Relaxed surfaces of HgMnTeO6 (P-31c)

Miller indices refer to the conventional cell with roughly a = 5.1 Å, c = 9.9 Å. A slab's termination, or an adsorbate's site, needn't be the most stable one. Unless it was free, the lattice is the bulk crystal's, which may come from another functional.

A (0001) slab with H2O added as an adsorbate (2 H, 8 Hg, 8 Mn, 49 O and 8 Te atoms, net moment 24 μB), relaxed in r2SCAN+U with the first 22 atoms held:
75
Lattice="5.0838 8.8055 0 -5.0838 8.8055 0 0 0 24.195" pbc="T T F"
Hg -0.008 8.789 6.638
Hg -0.007 17.593 6.639
O -1.006 6.994 7.23
O -3.018 8.796 7.181
O 2.064 8.795 7.181
O -1.029 10.578 7.191
O 4.054 10.577 7.191
O -1.007 15.8 7.228
O -0.627 4.438 7.34
O 1.529 6.051 7.313
O -3.499 11.503 7.279
O 1.585 11.504 7.281
O -0.626 13.244 7.34
O 1.53 14.858 7.312
Te 0.021 2.977 8.332
Mn -2.551 10.299 8.316
Mn 2.532 10.299 8.317
Te 0.021 11.783 8.333
Mn 0.011 5.826 8.364
Te -2.56 7.271 8.374
Te 2.523 7.27 8.374
Mn 0.012 14.632 8.363
O -1.834 8.8 9.305
O 3.252 8.799 9.307
O 0.932 10.375 9.347
O -1.584 6.024 9.444
O 0.898 7.232 9.389
O -4.152 10.379 9.35
O -1.594 11.516 9.394
O 3.49 11.517 9.395
O -1.581 14.835 9.447
O 0.895 16.042 9.382
O 0.66 4.412 9.467
O 0.661 13.217 9.468
Hg -2.494 4.37 10.843
Hg -2.516 13.177 10.825
Hg 5.027 8.834 10.869
Hg -0.047 8.86 10.863
O -3.484 6.035 12.244
O -0.97 7.2 12.219
O -3.234 8.808 12.249
O 1.879 8.79 12.245
O -0.961 1.696 12.337
O -0.666 4.405 12.338
O 1.648 5.987 12.324
O 4.123 7.2 12.287
O -0.977 10.48 12.316
O 1.575 11.6 12.304
O 1.596 2.834 12.375
O -0.744 13.208 12.362
Te -0.004 5.943 13.303
Mn -2.552 7.365 13.304
Te 0.016 14.714 13.305
Mn -0.001 2.932 13.386
Mn 2.525 7.389 13.361
Te -2.58 10.224 13.388
Te 2.494 10.243 13.366
Mn -0.001 11.723 13.366
O 0.941 1.723 14.444
O -1.591 6.136 14.359
O -4.069 7.119 14.412
O 0.986 7.155 14.389
O -1.938 8.745 14.372
O 3.142 8.797 14.387
O 0.938 10.523 14.42
O 0.55 13.211 14.423
O 0.453 4.427 14.519
O 3.562 6.21 14.482
O -1.515 11.435 14.519
O 3.513 11.512 14.494
Hg 2.533 4.421 15.016
Hg -2.473 4.284 15.485
H -3.65 6.509 15.834
O -3.235 6.012 16.624
H -2.465 6.557 16.84

A (0001) slab with NH3 added as an adsorbate (3 H, 8 Hg, 8 Mn, 1 N, 48 O and 8 Te atoms, net moment 24 μB), relaxed in r2SCAN+U with the first 22 atoms held:
76
Lattice="5.0838 8.8055 0 -5.0838 8.8055 0 0 0 24.195" pbc="T T F"
Hg -0.008 8.789 6.638
Hg -0.007 17.593 6.639
O -1.006 6.994 7.23
O -3.018 8.796 7.181
O 2.064 8.795 7.181
O -1.029 10.578 7.191
O 4.054 10.577 7.191
O -1.007 15.8 7.228
O -0.627 4.438 7.34
O 1.529 6.051 7.313
O -3.499 11.503 7.279
O 1.585 11.504 7.281
O -0.626 13.244 7.34
O 1.53 14.858 7.312
Te 0.021 2.977 8.332
Mn -2.551 10.299 8.316
Mn 2.532 10.299 8.317
Te 0.021 11.783 8.333
Mn 0.011 5.826 8.364
Te -2.56 7.271 8.374
Te 2.523 7.27 8.374
Mn 0.012 14.632 8.363
O -1.83 8.8 9.307
O 3.249 8.799 9.304
O -4.152 10.373 9.345
O -1.581 6.029 9.448
O 0.894 7.236 9.382
O 0.931 10.379 9.352
O -1.595 11.519 9.394
O 3.491 11.514 9.395
O -1.583 14.829 9.443
O 0.899 16.038 9.389
O 0.661 4.41 9.467
O 0.662 13.219 9.466
Hg -2.514 4.375 10.824
Hg -2.493 13.177 10.846
Hg -0.056 8.827 10.87
Hg 5.037 8.868 10.861
O 1.604 6.039 12.231
O 4.123 7.216 12.218
O -3.199 8.785 12.245
O 1.85 8.817 12.247
O 1.567 2.787 12.295
O -3.426 5.985 12.341
O -0.96 7.193 12.289
O -0.963 10.511 12.334
O 4.105 10.484 12.322
O -0.657 13.222 12.332
O -0.746 4.404 12.374
O 1.598 11.65 12.381
Te 0.032 5.908 13.31
Mn 2.53 7.368 13.304
Te -0.006 14.762 13.305
Mn 0.003 2.921 13.372
Mn -2.549 7.39 13.367
Te -2.592 10.244 13.358
Te 2.503 10.227 13.39
Mn -0.003 11.749 13.382
O 0.943 1.715 14.422
O 0.576 4.405 14.42
O 3.488 6.134 14.351
O 1.015 7.133 14.398
O -4.092 7.158 14.398
O 3.14 8.749 14.38
O -1.933 8.807 14.387
O 0.937 10.539 14.445
O -1.511 2.629 14.528
O -1.506 6.219 14.497
O -1.583 11.531 14.478
O 0.442 13.239 14.525
Hg -2.554 4.428 14.957
Hg -2.411 13.041 15.576
H 1.499 6.454 15.986
N 2.014 5.917 16.719
H 2.82 6.477 16.977
H 1.426 5.756 17.527

A (0001) slab with NH3 added as an adsorbate (3 H, 8 Hg, 8 Mn, 1 N, 48 O and 8 Te atoms, net moment 24 μB), relaxed in r2SCAN+U with the first 22 atoms held:
76
Lattice="5.0838 8.8055 0 -5.0838 8.8055 0 0 0 24.195" pbc="T T F"
Hg -0.008 8.789 6.638
Hg -0.007 17.593 6.639
O -1.006 6.994 7.23
O -3.018 8.796 7.181
O 2.064 8.795 7.181
O -1.029 10.578 7.191
O 4.054 10.577 7.191
O -1.007 15.8 7.228
O -0.627 4.438 7.34
O 1.529 6.051 7.313
O -3.499 11.503 7.279
O 1.585 11.504 7.281
O -0.626 13.244 7.34
O 1.53 14.858 7.312
Te 0.021 2.977 8.332
Mn -2.551 10.299 8.316
Mn 2.532 10.299 8.317
Te 0.021 11.783 8.333
Mn 0.011 5.826 8.364
Te -2.56 7.271 8.374
Te 2.523 7.27 8.374
Mn 0.012 14.632 8.363
O -1.831 8.8 9.308
O 3.249 8.799 9.304
O -4.152 10.374 9.345
O -1.581 6.03 9.448
O 0.894 7.236 9.382
O 0.931 10.379 9.351
O -1.595 11.519 9.394
O 3.491 11.515 9.395
O -1.583 14.829 9.443
O 0.899 16.038 9.389
O 0.661 4.41 9.468
O 0.662 13.219 9.467
Hg -2.515 4.372 10.824
Hg -2.495 13.175 10.843
Hg -0.058 8.824 10.871
Hg 5.032 8.862 10.861
O 1.596 6.036 12.227
O 4.117 7.2 12.213
O -3.209 8.778 12.249
O 1.851 8.812 12.241
O 1.568 2.783 12.298
O -3.435 5.975 12.342
O -0.971 7.189 12.29
O -0.965 10.494 12.338
O 4.106 10.481 12.319
O -0.662 13.206 12.331
O -0.751 4.4 12.371
O 1.596 11.641 12.381
Te 0.025 5.906 13.307
Mn 2.526 7.361 13.298
Te -0.016 14.748 13.305
Mn 0.001 2.919 13.371
Mn -2.561 7.381 13.369
Te -2.597 10.236 13.361
Te 2.504 10.219 13.388
Mn -0.004 11.735 13.382
O 3.475 6.121 14.347
O 0.939 1.715 14.425
O 0.571 4.403 14.417
O -4.104 7.146 14.399
O 1.011 7.131 14.392
O 3.144 8.74 14.371
O -1.946 8.797 14.392
O 0.939 10.526 14.444
O -1.514 2.623 14.526
O -1.512 6.211 14.499
O -1.582 11.516 14.483
O 0.435 13.226 14.525
Hg 2.521 13.226 14.959
Hg -2.419 13.03 15.569
H 1.517 6.455 15.962
N 1.987 5.896 16.709
H 2.776 6.438 17.041
H 1.348 5.713 17.472

A (0001) slab (8 Hg, 8 Mn, 48 O and 8 Te atoms, net moment 24 μB), relaxed in r2SCAN+U with the first 22 atoms held:
72
Lattice="5.0838 8.8055 0 -5.0838 8.8055 0 0 0 24.195" pbc="T T F"
Hg -0.008 8.789 6.638
Hg -0.007 17.593 6.639
O -1.006 6.994 7.23
O -3.018 8.796 7.181
O 2.064 8.795 7.181
O -1.029 10.578 7.191
O 4.054 10.577 7.191
O -1.007 15.8 7.228
O -0.627 4.438 7.34
O 1.529 6.051 7.313
O -3.499 11.503 7.279
O 1.585 11.504 7.281
O -0.626 13.244 7.34
O 1.53 14.858 7.312
Te 0.021 2.977 8.332
Mn -2.551 10.299 8.316
Mn 2.532 10.299 8.317
Te 0.021 11.783 8.333
Mn 0.011 5.826 8.364
Te -2.56 7.271 8.374
Te 2.523 7.27 8.374
Mn 0.012 14.632 8.363
O -1.831 8.799 9.305
O 3.252 8.798 9.305
O -4.151 10.377 9.348
O 0.932 10.377 9.349
O -1.582 6.027 9.446
O 0.897 7.232 9.388
O -1.595 11.518 9.394
O 3.489 11.517 9.394
O -1.582 14.832 9.445
O 0.897 16.039 9.387
O 0.657 4.411 9.469
O 0.658 13.218 9.469
Hg -2.493 4.368 10.83
Hg -2.493 13.174 10.83
Hg -0.051 8.837 10.868
Hg 5.032 8.837 10.868
O -3.202 8.793 12.229
O 1.882 8.793 12.229
O -0.949 1.687 12.305
O -3.44 5.972 12.309
O 1.643 5.973 12.309
O -0.962 7.179 12.252
O 4.122 7.179 12.252
O -0.95 10.493 12.305
O 1.607 2.828 12.351
O -0.713 4.406 12.393
O 1.607 11.634 12.351
O -0.712 13.212 12.392
Te 0.016 5.934 13.323
Mn -2.555 7.379 13.334
Mn 2.529 7.38 13.335
Te 0.017 14.74 13.323
Mn 0.007 2.906 13.383
Te -2.566 10.228 13.366
Te 2.518 10.228 13.366
Mn 0.007 11.712 13.382
O 0.954 1.701 14.419
O -4.073 7.153 14.385
O 1.011 7.152 14.385
O -1.918 8.766 14.359
O 3.165 8.767 14.359
O 0.954 10.507 14.418
O -1.515 2.628 14.508
O 0.475 4.41 14.516
O -1.537 6.211 14.469
O 3.546 6.211 14.469
O -1.515 11.433 14.508
O 0.474 13.215 14.516
Hg -2.538 4.418 15.06
Hg 2.548 4.417 15.059
